Relaxed structures: Al2Se3

In Al2Se3, every Se atom was replaced by S or Te. Each began in the structure of Al2Se3, and the atoms and the lattice relaxed within its symmetry.

Al2S3 (Imm2), relaxed in r2SCAN (VASP):
{"group": "Imm2", "cell": {"a": 3.665, "b": 11.13, "c": 5.351}, "sites": [["Al", "4d", 0, 0.1592, 0.9983], ["S", "2a", 0, 0, 0.2339], ["S", "4d", 0, 0.3291, 0.2419]]}

Al2S3 (Imm2), held on the lattice of Al2Se3, relaxed in r2SCAN (VASP):
{"group": "Imm2", "cell": {"a": 3.849, "b": 11.653, "c": 5.642}, "sites": [["Al", "4d", 0, 0.1621, 0.9955], ["S", "2a", 0, 0, 0.1924], ["S", "4d", 0, 0.3135, 0.2655]]}

Al2S3 (Imm2), held on the lattice of Al2Se3, relaxed in PBEsol (VASP):
{"group": "Imm2", "cell": {"a": 3.822, "b": 11.536, "c": 5.573}, "sites": [["Al", "4d", 0, 0.1614, 0.0037], ["S", "2a", 0, 0, 0.7945], ["S", "4d", 0, 0.3186, 0.7419]]}

Al2S3 (Imm2), held on the lattice of Al2Se3, relaxed in LDA (Quantum ESPRESSO):
{"group": "Imm2", "cell": {"a": 3.788, "b": 11.401, "c": 5.482}, "sites": [["Al", "4d", 0, 0.3391, 0.0037], ["S", "2b", 0, 0.5, 0.7869], ["S", "4d", 0, 0.1789, 0.7457]]}
